Relaxed structures from a DFT study of acetic acid adsorbed on β-Si3N4(0001) with 6.0 OH and 6.0 NH per nm²

They can include metastable forms and reference structures, such as a clean host or a free molecule. Learned potentials proposed many of the starting structures, and made any amorphous part.

A slab (C2H40N60O11Si45), relaxed in r2SCAN+rVV10 with the first 60 atoms held:
158
Lattice="13.1581 0 0 -6.5791 11.3953 0 0 0 29" pbc="T T F"
H 10.907 0.976 5
H 6.859 1.361 5
H 1.971 1.461 5
H 4.328 4.775 5
H 0.28 5.159 5
H 8.55 5.26 5
H -2.251 8.573 5
H 6.859 8.957 5
H 1.971 9.058 5
H 4.546 1.866 5.36
H -0.657 2.727 5.36
H 9.268 3.005 5.359
H -2.033 5.664 5.36
H 5.922 6.525 5.36
H 2.689 6.803 5.359
H 4.546 9.463 5.36
H -0.657 10.323 5.36
H -3.89 10.602 5.359
N 8.772 0 6.197
Si 10.487 0.212 6.197
Si 7.731 1.379 6.197
Si 1.52 2.207 6.197
N -0.203 2.392 6.197
N 4.609 2.426 6.197
N 8.752 2.779 6.197
N 2.193 3.798 6.197
Si 3.908 4.011 6.197
Si 1.152 5.177 6.197
Si 8.099 6.006 6.197
N -1.97 6.225 6.197
N 6.376 6.191 6.197
N 2.173 6.577 6.197
N -4.386 7.597 6.197
Si -2.672 7.809 6.197
Si 7.731 8.975 6.197
Si 1.52 9.804 6.197
N -0.203 9.989 6.197
N 4.609 10.023 6.197
N -4.406 10.375 6.197
N 4.386 0 7.649
N 10.985 1.02 7.649
N 1.97 1.372 7.649
N 6.782 1.406 7.649
Si 5.059 1.591 7.649
Si -1.152 2.42 7.649
Si 9.251 3.586 7.649
N -2.193 3.799 7.649
N 4.406 4.818 7.649
N 0.203 5.205 7.649
N 8.549 5.171 7.649
Si -1.52 5.389 7.649
Si 5.427 6.218 7.649
Si 2.672 7.384 7.649
N 4.386 7.597 7.649
N -2.173 8.617 7.649
N 1.97 8.969 7.649
N 6.782 9.003 7.649
Si 5.059 9.188 7.649
Si -1.152 10.017 7.649
Si -3.908 11.183 7.649
Si 10.486 0.202 9.098
Si 7.739 1.389 9.096
Si 1.507 2.211 9.096
N -0.219 2.392 9.1
N 4.614 2.411 9.098
N 8.762 2.791 9.098
N 2.194 3.801 9.12
Si 3.913 3.999 9.099
Si 1.161 5.191 9.101
Si 8.084 6.007 9.098
N -1.965 6.204 9.103
N 6.359 6.201 9.1
N 2.191 6.588 9.1
N -4.386 7.596 9.122
Si -2.663 7.792 9.098
Si 7.739 8.986 9.098
Si 1.504 9.805 9.097
N -0.222 9.991 9.1
N 4.618 10.01 9.104
N -4.393 10.387 9.1
N 2.188 11.393 9.11
N 10.965 1.008 10.545
N 1.971 1.385 10.539
N 6.797 1.43 10.545
N 4.42 4.798 10.549
N 8.522 5.172 10.548
N -2.162 8.589 10.55
N 1.941 8.968 10.546
Si 5.079 1.589 10.56
Si -1.163 2.395 10.567
Si 9.247 3.599 10.563
N 0.223 5.226 10.553
Si -1.497 5.376 10.566
Si 5.413 6.212 10.562
Si 2.666 7.401 10.566
N 6.8 9.024 10.556
Si 5.076 9.201 10.577
Si -1.161 9.999 10.564
Si -3.907 11.207 10.555
N 10.965 3.793 10.66
N 4.388 7.608 10.672
N -2.188 11.393 10.663
N -0.139 2.389 11.928
Si 10.462 0.242 12.021
Si 7.727 1.356 12.011
Si 1.543 2.22 12.006
N 4.575 2.447 11.969
N 8.751 2.736 11.972
Si 3.898 4.024 12.016
Si 1.147 5.146 12.026
Si 8.119 6.013 12.012
N -2.006 6.236 11.972
N 6.416 6.225 11.966
N 2.179 6.524 11.966
Si -2.679 7.811 12.014
Si 7.748 8.955 12.001
Si 1.538 9.81 12.011
N -0.171 10.004 11.974
N 4.587 10.073 11.981
N -4.391 10.336 11.971
N -4.378 7.594 12.14
N 2.181 11.391 12.113
N 2.205 3.798 12.153
H 4.101 1.827 12.625
H 9.516 2.651 12.641
H -2.458 5.614 12.641
H 2.945 6.441 12.633
H 6.099 6.922 12.638
H -3.604 10.22 12.611
H -0.467 10.729 12.629
H 4.179 9.453 12.679
H -0.594 2.736 12.764
H 1.916 0.421 13.16
H 6.018 1.954 13.233
H 8.447 4.236 13.24
H 5.284 5.189 13.243
H 1.872 8.035 13.243
H -1.321 9.006 13.243
O 10.851 1.173 13.298
O 6.746 1.316 13.315
O 2.075 1.372 13.304
O 4.365 4.886 13.323
O 0.194 5.139 13.347
O 8.631 5.187 13.323
H -0.535 5.772 13.272
O -2.235 8.685 13.32
O 2.062 8.985 13.318
O 6.816 8.915 13.359
H 6.191 9.661 13.439
H 11.544 0.837 13.901
O 6.096 11.237 14.704
H -5.505 9.589 14.854
O -5.228 10.268 15.513
C -6.098 11.267 15.458
H 1.489 1.667 15.799
C 0.813 1.012 16.354
H -0.089 1.568 16.597
H 1.324 0.672 17.251

A slab (C2H40N60O11Si45), relaxed in r2SCAN+rVV10 with the first 60 atoms held:
158
Lattice="13.1581 0 0 -6.5791 11.3953 0 0 0 29" pbc="T T F"
H 10.907 0.976 5
H 6.859 1.361 5
H 1.971 1.461 5
H 4.328 4.775 5
H 0.28 5.159 5
H 8.55 5.26 5
H -2.251 8.573 5
H 6.859 8.957 5
H 1.971 9.058 5
H 4.546 1.866 5.36
H -0.657 2.727 5.36
H 9.268 3.005 5.359
H -2.033 5.664 5.36
H 5.922 6.525 5.36
H 2.689 6.803 5.359
H 4.546 9.463 5.36
H -0.657 10.323 5.36
H -3.89 10.602 5.359
N 8.772 0 6.197
Si 10.487 0.212 6.197
Si 7.731 1.379 6.197
Si 1.52 2.207 6.197
N -0.203 2.392 6.197
N 4.609 2.426 6.197
N 8.752 2.779 6.197
N 2.193 3.798 6.197
Si 3.908 4.011 6.197
Si 1.152 5.177 6.197
Si 8.099 6.006 6.197
N -1.97 6.225 6.197
N 6.376 6.191 6.197
N 2.173 6.577 6.197
N -4.386 7.597 6.197
Si -2.672 7.809 6.197
Si 7.731 8.975 6.197
Si 1.52 9.804 6.197
N -0.203 9.989 6.197
N 4.609 10.023 6.197
N -4.406 10.375 6.197
N 4.386 0 7.649
N 10.985 1.02 7.649
N 1.97 1.372 7.649
N 6.782 1.406 7.649
Si 5.059 1.591 7.649
Si -1.152 2.42 7.649
Si 9.251 3.586 7.649
N -2.193 3.799 7.649
N 4.406 4.818 7.649
N 0.203 5.205 7.649
N 8.549 5.171 7.649
Si -1.52 5.389 7.649
Si 5.427 6.218 7.649
Si 2.672 7.384 7.649
N 4.386 7.597 7.649
N -2.173 8.617 7.649
N 1.97 8.969 7.649
N 6.782 9.003 7.649
Si 5.059 9.188 7.649
Si -1.152 10.017 7.649
Si -3.908 11.183 7.649
Si 10.492 0.195 9.097
Si 7.738 1.389 9.101
Si 1.505 2.21 9.1
N -0.22 2.397 9.095
N 4.617 2.41 9.101
N 8.761 2.791 9.096
N 2.194 3.799 9.12
Si 3.915 3.996 9.101
Si 1.163 5.19 9.097
Si 8.081 6.009 9.098
N -1.965 6.209 9.096
N 6.355 6.195 9.102
N 2.188 6.592 9.101
N -4.386 7.598 9.124
Si -2.665 7.796 9.099
Si 7.74 8.99 9.1
Si 1.504 9.805 9.1
N -0.221 9.99 9.101
N 4.616 10.003 9.102
N -4.395 10.39 9.1
N 2.193 11.394 9.118
N 10.997 0.99 10.546
N 0.222 5.231 10.547
Si -1.498 5.377 10.55
N 4.386 0 10.63
N 1.934 1.378 10.557
N 6.803 1.428 10.558
Si 5.08 1.586 10.566
Si -1.172 2.405 10.55
Si 9.244 3.608 10.554
N 10.962 3.797 10.635
N 4.415 4.786 10.558
N 8.517 5.176 10.55
Si 5.41 6.199 10.567
Si 2.664 7.407 10.566
N -2.158 8.584 10.559
N 1.935 8.975 10.556
N 6.808 9.027 10.558
Si 5.085 9.183 10.568
Si -1.168 10.006 10.562
Si -3.912 11.208 10.56
N 4.386 7.597 10.665
Si 10.473 0.22 12.015
Si 7.743 1.371 12.022
Si 1.513 2.224 12.021
N -0.186 2.444 11.953
N 4.559 2.426 11.972
N 8.778 2.737 11.96
Si 3.889 3.999 12.024
Si 1.151 5.16 12.017
Si 8.112 6.014 12.021
N -2.026 6.212 11.954
N 6.41 6.221 11.973
N 2.18 6.534 11.972
Si -2.683 7.79 12.011
Si 7.748 8.966 12.024
Si 1.526 9.822 12.022
N -0.182 10.024 11.98
N 4.572 10.038 11.973
N -4.38 10.334 11.968
N 8.776 0.002 12.14
N 2.187 3.798 12.151
N -4.38 7.595 12.165
H 9.55 2.647 12.62
H -0.497 3.152 12.617
H -2.488 5.587 12.614
H 2.952 6.436 12.631
H 6.103 6.932 12.636
H 4.103 9.419 12.634
H -3.615 10.341 12.645
H -0.52 10.724 12.646
H 4.188 1.777 12.672
H -1.268 9.007 13.135
H 1.828 0.444 13.247
H 11.85 1.405 13.236
H 8.448 4.226 13.237
H -0.563 5.766 13.238
H 1.863 8.037 13.243
H 6.037 9.569 13.249
O 10.935 1.09 13.316
H 6.023 1.903 13.293
O 4.349 4.868 13.329
O 0.167 5.131 13.319
H 5.266 5.177 13.254
O 8.632 5.176 13.322
O -2.129 8.582 13.336
O 6.77 8.936 13.33
O 2.047 8.987 13.324
O 1.937 1.401 13.357
O 6.823 1.363 13.36
O 4.361 0.044 13.847
H -2.604 9.412 14.811
C -2.455 11.27 15.035
O -2.698 10.07 15.542
H 3.348 1.723 15.67
C 4.075 0.99 16.023
H 5.051 1.477 16.04
H 3.815 0.643 17.019

A slab (C2H40N60O11Si45), relaxed in r2SCAN+rVV10 with the first 60 atoms held:
158
Lattice="13.1581 0 0 -6.5791 11.3953 0 0 0 29" pbc="T T F"
H 10.907 0.976 5
H 6.859 1.361 5
H 1.971 1.461 5
H 4.328 4.775 5
H 0.28 5.159 5
H 8.55 5.26 5
H -2.251 8.573 5
H 6.859 8.957 5
H 1.971 9.058 5
H 4.546 1.866 5.36
H -0.657 2.727 5.36
H 9.268 3.005 5.359
H -2.033 5.664 5.36
H 5.922 6.525 5.36
H 2.689 6.803 5.359
H 4.546 9.463 5.36
H -0.657 10.323 5.36
H -3.89 10.602 5.359
N 8.772 0 6.197
Si 10.487 0.212 6.197
Si 7.731 1.379 6.197
Si 1.52 2.207 6.197
N -0.203 2.392 6.197
N 4.609 2.426 6.197
N 8.752 2.779 6.197
N 2.193 3.798 6.197
Si 3.908 4.011 6.197
Si 1.152 5.177 6.197
Si 8.099 6.006 6.197
N -1.97 6.225 6.197
N 6.376 6.191 6.197
N 2.173 6.577 6.197
N -4.386 7.597 6.197
Si -2.672 7.809 6.197
Si 7.731 8.975 6.197
Si 1.52 9.804 6.197
N -0.203 9.989 6.197
N 4.609 10.023 6.197
N -4.406 10.375 6.197
N 4.386 0 7.649
N 10.985 1.02 7.649
N 1.97 1.372 7.649
N 6.782 1.406 7.649
Si 5.059 1.591 7.649
Si -1.152 2.42 7.649
Si 9.251 3.586 7.649
N -2.193 3.799 7.649
N 4.406 4.818 7.649
N 0.203 5.205 7.649
N 8.549 5.171 7.649
Si -1.52 5.389 7.649
Si 5.427 6.218 7.649
Si 2.672 7.384 7.649
N 4.386 7.597 7.649
N -2.173 8.617 7.649
N 1.97 8.969 7.649
N 6.782 9.003 7.649
Si 5.059 9.188 7.649
Si -1.152 10.017 7.649
Si -3.908 11.183 7.649
Si 10.489 0.201 9.102
Si 7.739 1.39 9.096
Si 1.506 2.21 9.097
N -0.22 2.394 9.1
N 4.613 2.41 9.099
N 8.763 2.791 9.098
N 2.193 3.801 9.123
Si 3.914 3.998 9.099
Si 1.161 5.19 9.098
Si 8.085 6.008 9.098
N -1.966 6.204 9.103
N 6.359 6.197 9.1
N 2.19 6.587 9.098
N -4.385 7.597 9.121
Si -2.664 7.793 9.099
Si 7.741 8.988 9.098
Si 1.505 9.806 9.095
N -0.221 9.991 9.1
N 4.616 10.008 9.103
N -4.391 10.387 9.1
N 2.19 11.394 9.111
N 1.97 1.384 10.54
N 6.796 1.427 10.543
N 8.524 5.174 10.549
N 1.943 8.968 10.543
N 10.979 0.998 10.555
Si 5.079 1.587 10.561
Si -1.163 2.397 10.568
Si 9.242 3.6 10.564
N 4.419 4.796 10.551
N 0.219 5.231 10.553
Si -1.504 5.376 10.565
Si 5.416 6.208 10.564
Si 2.672 7.404 10.558
N -2.158 8.584 10.552
N 6.804 9.028 10.552
Si 5.083 9.195 10.57
Si -1.162 9.998 10.564
Si -3.908 11.203 10.56
N 10.962 3.792 10.66
N 4.391 7.605 10.666
N -2.188 11.392 10.663
N -0.144 2.394 11.931
Si 10.47 0.233 12.033
Si 7.73 1.353 12.008
Si 1.54 2.214 12.007
N 4.573 2.445 11.969
N 8.746 2.736 11.97
Si 3.898 4.022 12.02
Si 1.161 5.153 12.006
Si 8.117 6.014 12.016
N -2.003 6.23 11.983
N 6.414 6.221 11.97
N 2.191 6.525 11.959
Si -2.681 7.812 12.02
Si 7.74 8.957 12.016
Si 1.537 9.811 12.007
N -0.169 10.004 11.973
N 4.584 10.055 11.987
N -4.393 10.332 11.968
N -4.379 7.594 12.145
N 2.186 11.387 12.107
N 2.199 3.798 12.161
H 4.104 1.824 12.628
H 9.515 2.634 12.634
H -2.497 5.609 12.626
H 2.961 6.436 12.622
H 6.111 6.936 12.632
H 4.106 9.432 12.64
H -3.618 10.238 12.625
H -0.464 10.729 12.628
H -0.552 2.782 12.778
H 1.874 0.436 13.225
H 6.028 1.949 13.245
H 8.459 4.233 13.239
H 5.274 5.201 13.248
H -0.581 5.769 13.201
H 1.881 8.033 13.236
H -1.308 9.002 13.233
H 6.026 9.555 13.227
O 6.748 1.303 13.313
O 2.077 1.383 13.312
O 4.357 4.889 13.324
O 0.198 5.196 13.337
O 8.642 5.184 13.318
O -2.221 8.681 13.322
O 6.759 8.924 13.321
O 2.07 8.982 13.31
O 10.771 1.109 13.356
H 11.603 1.311 13.813
O -0.53 2.366 14.791
H 0.618 4.358 14.804
C 0.391 2.635 15.547
O 0.989 3.815 15.543
H 1.914 1.319 16.138
C 0.969 1.686 16.543
H 0.296 0.849 16.7
H 1.187 2.195 17.48

A slab (C2H40N60O11Si45), relaxed in r2SCAN+rVV10 with the first 60 atoms held:
158
Lattice="13.1581 0 0 -6.5791 11.3953 0 0 0 29" pbc="T T F"
H 10.907 0.976 5
H 6.859 1.361 5
H 1.971 1.461 5
H 4.328 4.775 5
H 0.28 5.159 5
H 8.55 5.26 5
H -2.251 8.573 5
H 6.859 8.957 5
H 1.971 9.058 5
H 4.546 1.866 5.36
H -0.657 2.727 5.36
H 9.268 3.005 5.359
H -2.033 5.664 5.36
H 5.922 6.525 5.36
H 2.689 6.803 5.359
H 4.546 9.463 5.36
H -0.657 10.323 5.36
H -3.89 10.602 5.359
N 8.772 0 6.197
Si 10.487 0.212 6.197
Si 7.731 1.379 6.197
Si 1.52 2.207 6.197
N -0.203 2.392 6.197
N 4.609 2.426 6.197
N 8.752 2.779 6.197
N 2.193 3.798 6.197
Si 3.908 4.011 6.197
Si 1.152 5.177 6.197
Si 8.099 6.006 6.197
N -1.97 6.225 6.197
N 6.376 6.191 6.197
N 2.173 6.577 6.197
N -4.386 7.597 6.197
Si -2.672 7.809 6.197
Si 7.731 8.975 6.197
Si 1.52 9.804 6.197
N -0.203 9.989 6.197
N 4.609 10.023 6.197
N -4.406 10.375 6.197
N 4.386 0 7.649
N 10.985 1.02 7.649
N 1.97 1.372 7.649
N 6.782 1.406 7.649
Si 5.059 1.591 7.649
Si -1.152 2.42 7.649
Si 9.251 3.586 7.649
N -2.193 3.799 7.649
N 4.406 4.818 7.649
N 0.203 5.205 7.649
N 8.549 5.171 7.649
Si -1.52 5.389 7.649
Si 5.427 6.218 7.649
Si 2.672 7.384 7.649
N 4.386 7.597 7.649
N -2.173 8.617 7.649
N 1.97 8.969 7.649
N 6.782 9.003 7.649
Si 5.059 9.188 7.649
Si -1.152 10.017 7.649
Si -3.908 11.183 7.649
Si 10.486 0.202 9.098
Si 7.739 1.39 9.096
Si 1.507 2.211 9.096
N -0.219 2.392 9.1
N 4.614 2.411 9.098
N 8.762 2.792 9.098
N 2.194 3.801 9.12
Si 3.913 3.999 9.099
Si 1.161 5.191 9.101
Si 8.084 6.007 9.098
N -1.965 6.204 9.103
N 6.359 6.201 9.1
N 2.191 6.588 9.1
N -4.386 7.596 9.122
Si -2.663 7.792 9.098
Si 7.739 8.986 9.098
Si 1.504 9.805 9.097
N -0.222 9.991 9.1
N 4.618 10.01 9.104
N -4.393 10.387 9.1
N 2.188 11.393 9.11
N 10.966 1.008 10.545
N 1.972 1.385 10.539
N 6.797 1.43 10.545
N 4.42 4.798 10.549
N 8.522 5.172 10.549
N -2.162 8.589 10.55
N 1.941 8.968 10.546
Si 5.079 1.589 10.56
Si -1.162 2.395 10.567
Si 9.247 3.599 10.563
N 0.223 5.226 10.553
Si -1.497 5.376 10.566
Si 5.413 6.212 10.562
Si 2.666 7.401 10.566
N 6.8 9.024 10.556
Si 5.076 9.201 10.577
Si -1.161 9.999 10.564
Si -3.907 11.207 10.556
N 10.965 3.793 10.661
N 4.388 7.608 10.673
N -2.188 11.393 10.663
N -0.139 2.389 11.928
Si 10.463 0.242 12.021
Si 7.728 1.356 12.011
Si 1.544 2.22 12.006
N 4.576 2.447 11.969
N 8.751 2.736 11.972
Si 3.898 4.024 12.016
Si 1.147 5.146 12.026
Si 8.119 6.013 12.012
N -2.006 6.237 11.972
N 6.416 6.225 11.966
N 2.179 6.524 11.966
Si -2.679 7.811 12.014
Si 7.748 8.955 12.001
Si 1.538 9.81 12.011
N -0.171 10.004 11.974
N 4.587 10.072 11.981
N -4.391 10.336 11.971
N -4.379 7.594 12.14
N 2.181 11.391 12.112
N 2.205 3.798 12.153
H 4.101 1.827 12.625
H 9.516 2.651 12.641
H -2.458 5.614 12.641
H 2.945 6.441 12.633
H 6.099 6.922 12.638
H -3.604 10.221 12.611
H -0.467 10.728 12.629
H 4.178 9.452 12.678
H -0.593 2.736 12.765
H 1.915 0.421 13.16
H 6.018 1.953 13.233
H 8.448 4.236 13.24
H 5.284 5.188 13.243
H 1.872 8.036 13.244
H -1.321 9.006 13.244
O 10.851 1.172 13.298
O 6.746 1.315 13.316
O 2.077 1.372 13.303
O 4.365 4.886 13.323
O 0.194 5.138 13.347
O 8.631 5.187 13.323
H -0.535 5.772 13.273
O -2.235 8.685 13.321
O 2.062 8.985 13.318
O 6.817 8.917 13.36
H 6.191 9.662 13.437
H 11.545 0.838 13.901
O 6.102 11.246 14.707
H -5.506 9.591 14.858
O -5.226 10.268 15.517
C -6.092 11.271 15.462
H 1.501 1.669 15.807
C 0.822 1.014 16.36
H -0.077 1.573 16.604
H 1.332 0.671 17.257

A slab (H36N60O9Si45), relaxed in r2SCAN+rVV10 with the first 60 atoms held:
150
Lattice="13.1581 0 0 -6.5791 11.3953 0 0 0 25" pbc="T T F"
H 10.907 0.976 5
H 6.859 1.361 5
H 1.971 1.461 5
H 4.328 4.775 5
H 0.28 5.159 5
H 8.55 5.26 5
H -2.251 8.573 5
H 6.859 8.957 5
H 1.971 9.058 5
H 4.546 1.866 5.36
H -0.657 2.727 5.36
H 9.268 3.005 5.359
H -2.033 5.664 5.36
H 5.922 6.525 5.36
H 2.689 6.803 5.359
H 4.546 9.463 5.36
H -0.657 10.323 5.36
H -3.89 10.602 5.359
N 8.772 0 6.197
Si 10.487 0.212 6.197
Si 7.731 1.379 6.197
Si 1.52 2.207 6.197
N -0.203 2.392 6.197
N 4.609 2.426 6.197
N 8.752 2.779 6.197
N 2.193 3.798 6.197
Si 3.908 4.011 6.197
Si 1.152 5.177 6.197
Si 8.099 6.006 6.197
N -1.97 6.225 6.197
N 6.376 6.191 6.197
N 2.173 6.577 6.197
N -4.386 7.597 6.197
Si -2.672 7.809 6.197
Si 7.731 8.975 6.197
Si 1.52 9.804 6.197
N -0.203 9.989 6.197
N 4.609 10.023 6.197
N -4.406 10.375 6.197
N 4.386 0 7.649
N 10.985 1.02 7.649
N 1.97 1.372 7.649
N 6.782 1.406 7.649
Si 5.059 1.591 7.649
Si -1.152 2.42 7.649
Si 9.251 3.586 7.649
N -2.193 3.799 7.649
N 4.406 4.818 7.649
N 0.203 5.205 7.649
N 8.549 5.171 7.649
Si -1.52 5.389 7.649
Si 5.427 6.218 7.649
Si 2.672 7.384 7.649
N 4.386 7.597 7.649
N -2.173 8.617 7.649
N 1.97 8.969 7.649
N 6.782 9.003 7.649
Si 5.059 9.188 7.649
Si -1.152 10.017 7.649
Si -3.908 11.183 7.649
N 8.772 0 9.119
Si 10.492 0.198 9.098
Si 7.74 1.391 9.098
Si 1.505 2.209 9.098
N -0.221 2.398 9.1
N 4.613 2.408 9.1
N 8.766 2.791 9.1
N 2.193 3.799 9.119
Si 3.913 3.997 9.098
Si 1.161 5.189 9.098
Si 8.084 6.008 9.098
N -1.966 6.207 9.1
N 6.358 6.196 9.1
N 2.187 6.59 9.1
N -4.386 7.597 9.119
Si -2.666 7.795 9.098
Si 7.74 8.988 9.098
Si 1.505 9.806 9.098
N -0.221 9.994 9.1
N 4.613 10.005 9.1
N -4.393 10.388 9.1
N 10.995 0.995 10.548
N 1.943 1.376 10.549
N 6.799 1.428 10.549
N 4.416 4.793 10.549
N 0.22 5.227 10.549
N 8.522 5.174 10.549
N -2.163 8.592 10.549
N 1.943 8.973 10.549
N 6.799 9.025 10.549
Si 5.078 1.588 10.564
Si -1.165 2.405 10.564
Si 9.244 3.604 10.564
Si -1.501 5.386 10.564
Si 5.415 6.204 10.564
Si 2.665 7.403 10.564
Si 5.078 9.185 10.564
Si -1.164 10.002 10.564
Si -3.914 11.201 10.564
N 4.386 0 10.664
N -2.193 3.799 10.664
N 4.386 7.597 10.664
Si 10.469 0.223 12.016
Si 7.73 1.359 12.016
Si 1.537 2.218 12.016
N -0.166 2.418 11.969
N 4.568 2.446 11.97
N 8.756 2.734 11.97
Si 3.89 4.022 12.017
Si 1.151 5.158 12.017
Si 8.116 6.015 12.016
N -2.011 6.244 11.97
N 6.413 6.216 11.97
N 2.177 6.533 11.969
Si -2.689 7.82 12.016
Si 7.731 8.955 12.016
Si 1.538 9.814 12.016
N -0.166 10.015 11.97
N 4.568 10.043 11.97
N -4.402 10.33 11.97
N 8.772 0.001 12.141
N 2.193 3.799 12.142
N -4.386 7.597 12.141
H 4.107 1.826 12.635
H 9.524 2.642 12.634
H -0.474 3.128 12.633
H -2.474 5.625 12.635
H 2.945 6.443 12.635
H 6.106 6.926 12.635
H 4.106 9.423 12.635
H -3.634 10.242 12.635
H -0.472 10.724 12.635
H 1.866 0.443 13.259
O 10.923 1.095 13.318
O 6.752 1.316 13.321
O 2.063 1.391 13.321
H 11.842 1.4 13.252
H 6.029 1.959 13.259
H 8.449 4.24 13.257
O 4.343 4.891 13.321
O 0.172 5.116 13.32
H 5.261 5.196 13.259
O 8.643 5.189 13.32
H -0.553 5.758 13.255
H 1.869 8.04 13.259
O -2.237 8.689 13.321
O 6.752 8.913 13.321
H -1.318 8.994 13.259
O 2.065 8.989 13.321
H 6.029 9.556 13.259
